Relaxed structures from a DFT study of the aqueous equilibrium [Hf(OH)4(H2O)2] + NCS⁻ + H⁺ ⇌ [Hf(NCS)(OH)3(H2O)2] + H2O; ligand, in any protonation state: thiocyanate

They can include metastable forms and fragments. Learned potentials proposed many of the starting structures.

A dissolved species (1 C, 7 H, 1 Hf, 1 N, 5 O and 1 S atoms, singlet), relaxed in B3LYP-D4 in a continuum of water:
16
pbc="F F F"
Hf 0.646 -0.103 0.553
S -2.389 -3.313 -1.824
C -1.405 -2.3 -1.047
N -0.679 -1.556 -0.475
O 0.469 -0.912 2.367
O 1.314 1.737 1.014
O 0.523 0.797 -1.593
O -1.444 0.901 0.768
O 2.344 -1.041 0.071
H -0.12 -0.673 3.096
H 1.076 2.594 0.636
H -0.128 0.479 -2.239
H 0.556 1.763 -1.691
H -2.204 0.601 0.244
H -1.49 1.871 0.79
H 2.932 -0.847 -0.671

A dissolved species (1 C, 9 H, 1 Hf, 1 N, 6 O and 1 S atoms, singlet), relaxed in B3LYP-D4 in a continuum of water:
19
pbc="F F F"
Hf -0.059 0.282 -0.032
S 1.987 0.093 -4.613
C 1.336 0.147 -3.135
N 0.859 0.188 -2.052
O -1.986 0.173 -0.676
O -0.757 1.496 1.838
O 0.271 2.267 -0.365
O -0.981 -1.192 1.606
O 0.037 -1.982 -0.717
O 1.636 -0.263 0.994
H -2.624 -0.547 -0.598
H -0.388 2.395 1.816
H -0.58 1.145 2.726
H 0.645 2.534 -1.215
H -0.471 -1.278 2.428
H -1.896 -1.015 1.877
H 0.83 -2.281 -1.191
H -0.092 -2.6 0.022
H 2.233 0.44 1.285

A dissolved species (1 C, 5 H, 1 Hf, 1 N, 4 O and 1 S atoms, singlet), relaxed in B3LYP-D4 in a continuum of water:
13
pbc="F F F"
Hf 0.044 0.047 -0.101
S -3.532 -3.054 1.417
C -2.371 -2.053 0.934
N -1.513 -1.313 0.576
O -1.245 1.468 -0.636
O 1.627 1.621 -0.597
O 1.116 -0.177 1.559
O 0.567 -1.056 -1.668
H -1.395 2.304 -0.171
H 1.256 -1.736 -1.644
H 1.581 2.07 -1.457
H 1.303 0.483 2.242
H 2.562 1.396 -0.453

A dissolved species (1 C, 7 H, 1 Hf, 1 N, 5 O and 1 S atoms, singlet), relaxed in B3LYP-D4 in a continuum of water:
16
pbc="F F F"
Hf 0.304 0.088 0.405
S -4.021 1.493 2.432
C -2.618 1.041 1.786
N -1.584 0.707 1.309
O -0.092 -1.886 0.496
O -0.913 -0.153 -1.576
O 0.723 1.864 -0.452
O 1.373 0.331 2.077
O 2.121 -0.616 -0.798
H -0.255 -2.56 -0.175
H -1.114 -1.026 -1.949
H -0.794 0.454 -2.323
H 0.736 2.161 -1.37
H 1.502 -0.33 2.771
H 2.481 -0.043 -1.494
H 2.15 -1.525 -1.138

A dissolved species with 12 outer waters (1 C, 31 H, 1 Hf, 1 N, 17 O and 1 S atoms, singlet), relaxed in B3LYP-D4 in a continuum of water:
52
pbc="F F F"
Hf 0.065 -1.069 0.597
S -2.744 -4.047 -2.246
C -1.869 -3.226 -1.163
N -1.22 -2.602 -0.394
O -0.503 -1.567 2.456
O 0.954 0.791 0.972
O 0.221 -0.462 -1.6
O -1.848 0.168 0.402
O 1.711 -2.138 0.517
H -1.379 -1.332 2.839
H 1.799 0.792 1.445
H -0.449 -0.732 -2.288
H 0.398 0.506 -1.72
H -2.257 0.336 -0.492
H -1.783 1.038 0.861
H 2.451 -2.362 -0.089
O 0.844 -0.278 4.456
H 0.459 -0.789 3.698
H 1.655 0.12 4.105
O -1.026 2.346 1.851
H -0.174 1.909 1.57
H -0.984 3.261 1.536
O 0.685 -1.104 -5.282
H 1.408 -1.143 -4.61
H 0.804 -1.893 -5.832
O -2.859 -0.695 3.678
H -2.411 0.128 3.994
H -3.482 -0.394 2.999
O -1.304 1.466 4.447
H -0.486 0.916 4.525
H -1.222 1.894 3.561
O 2.478 -1.091 -3.154
H 1.712 -0.995 -2.546
H 2.885 -0.19 -3.133
O 1.096 2.071 -1.37
H 0.545 2.867 -1.395
H 1.098 1.756 -0.424
O -1.597 3.275 6.499
H -1.454 2.641 5.754
H -0.791 3.811 6.524
O -1.447 -1.113 -3.593
H -1.808 -2.014 -3.516
H -0.745 -1.151 -4.296
O -2.999 0.564 -1.987
H -2.974 1.491 -2.271
H -2.486 0.073 -2.666
O 3.727 -2.717 -1.302
H 3.396 -2.136 -2.03
H 4.58 -2.337 -1.045
O 3.369 1.503 -2.849
H 2.584 1.815 -2.34
H 3.377 2.04 -3.655

A dissolved species with 12 outer waters (1 C, 31 H, 1 Hf, 1 N, 17 O and 1 S atoms, singlet), relaxed in B3LYP-D4 in a continuum of water:
52
pbc="F F F"
Hf -0.811 -0.42 1.12
S -4.068 -2.925 -1.637
C -2.995 -2.322 -0.595
N -2.2 -1.854 0.148
O -0.124 -1.636 2.575
O -0.071 1.353 1.843
O -1.856 0.927 -0.415
O -2.669 -0.069 2.411
O 0.643 -0.795 -0.231
H -0.65 -1.966 3.317
H -0.077 2.137 1.265
H -2.037 0.555 -1.331
H -1.354 1.777 -0.547
H -3.433 0.305 1.897
H -2.463 0.586 3.129
H 1.018 -0.027 -0.73
O 0.445 -2.734 -2.088
H 0.526 -2.058 -1.361
H 1.324 -3.135 -2.159
O 3.13 -1.836 0.429
H 2.221 -1.551 0.174
H 3.082 -1.862 1.408
O -1.547 1.732 4.1
H -1.947 2.614 4.123
H -0.916 1.749 3.334
O 1.977 0.767 -4.088
H 1.239 0.112 -4.136
H 2.772 0.269 -4.333
O 2.566 1.237 2.66
H 1.619 1.307 2.384
H 2.649 0.302 2.95
O 2.522 -1.537 3.158
H 1.543 -1.636 3.022
H 2.733 -2.029 3.965
O -4.419 1.084 0.714
H -3.618 1.15 0.15
H -5.001 0.461 0.25
O 1.783 1.405 -1.43
H 1.966 1.207 -2.381
H 2.628 1.298 -0.925
O 3.897 0.88 0.239
H 3.469 1.122 1.096
H 3.784 -0.098 0.222
O -0.148 -0.987 -4.041
H -0.336 -1.441 -4.877
H 0.099 -1.703 -3.393
O -0.177 3.001 -0.529
H 0.597 2.535 -0.941
H -0.293 3.832 -1.014
O -2.409 0.014 -2.843
H -3.005 -0.751 -2.756
H -1.609 -0.344 -3.303
